Relaxed structures: In0.1875Al0.125Ga0.6875As/GaAs0.75Sb0.25 on GaAs(001)

Each layer is strained to the substrate's lattice, and an alloy is one quasirandom cell.

A superlattice of the two layers (Al2As42Ga41In5Sb6), relaxed in r2SCAN:
96
Lattice="7.9917 0 0 0 7.9917 0 0 0 35.0367" pbc="T T T"
Ga 7.988 3.987 0.639
In 0.024 7.99 0.72
In 3.973 0.092 0.837
Ga 4.002 3.915 0.769
As 1.955 3.97 2.143
As 6.038 3.969 2.148
As 1.962 0.009 2.415
As 6.029 0.011 2.372
Ga 6.015 5.931 3.647
Ga 6.044 2.05 3.687
Ga 1.947 2.06 3.697
Ga 1.971 5.918 3.661
As 3.998 2.104 5.023
As 3.997 5.882 5.019
As 7.985 5.973 5.119
As 7.989 2.009 5.168
Ga 3.997 3.995 6.531
In 3.993 7.988 6.537
Ga 7.989 4.005 6.555
Al 7.99 7.975 6.569
As 2.002 3.989 7.948
As 5.988 3.998 7.947
As 1.906 7.985 8.086
As 6.08 7.988 8.085
Al 1.982 2.041 9.424
Ga 6.006 2.052 9.424
Ga 1.986 5.935 9.424
Ga 6.004 5.938 9.424
As 0 2.115 10.844
As 3.994 2.096 10.81
As 3.997 5.899 10.811
As 7.989 5.88 10.845
In 4.011 0 12.328
In 7.977 0.001 12.337
Ga 3.995 4 12.339
Ga 0 3.998 12.383
As 2.011 4.001 13.803
As 5.98 4.003 13.799
As 2.003 7.991 13.927
As 5.988 7.988 13.973
Ga 2.015 2.014 15.259
Ga 5.981 2.04 15.282
Ga 2.002 5.983 15.275
Ga 5.989 5.954 15.302
As 0.013 2.007 16.651
As 3.988 2.005 16.708
As 0.011 5.99 16.699
As 3.984 5.992 16.713
Ga 4.003 0.003 18.148
Ga 7.986 0.03 18.102
Ga 0.071 3.972 18.063
Ga 3.919 3.998 18.108
As 1.978 0.022 19.53
As 6.017 0.033 19.584
As 1.975 3.975 19.553
Sb 6.012 3.985 19.613
Ga 1.928 6.001 20.908
Ga 1.992 1.991 20.998
Ga 6.106 6.102 21.066
Ga 5.998 1.914 21.155
As 0.056 1.98 22.5
As 3.94 1.977 22.498
As 0.076 6.014 22.49
Sb 3.96 6.008 22.491
Ga 0.106 0.001 23.931
Ga 0.089 3.996 23.909
Ga 3.884 0.086 24.009
Ga 3.904 3.903 23.99
As 1.977 0.013 25.47
Sb 6.008 0.015 25.472
As 1.978 3.982 25.471
Sb 6.01 3.981 25.484
Ga 1.983 1.978 26.902
Ga 1.996 6.012 26.887
Ga 6.007 1.992 27.108
Ga 5.989 6.001 27.082
As 0.061 1.969 28.404
As 3.937 1.973 28.404
As 0.055 6.024 28.404
As 3.936 6.022 28.404
Ga 0.11 3.984 29.743
Ga 3.881 3.999 29.767
Ga 0.031 0.017 29.875
Ga 3.965 0.002 29.887
Sb 6.004 3.985 31.224
As 1.987 0.016 31.341
As 6.006 0.026 31.294
As 1.982 3.979 31.269
Ga 1.927 5.965 32.68
Ga 6.088 6.061 32.732
Ga 2 2.028 32.76
Ga 5.988 1.951 32.815
As 0.011 2.057 34.188
As 3.981 2.065 34.215
As 0.023 5.929 34.187
Sb 3.993 5.941 34.22
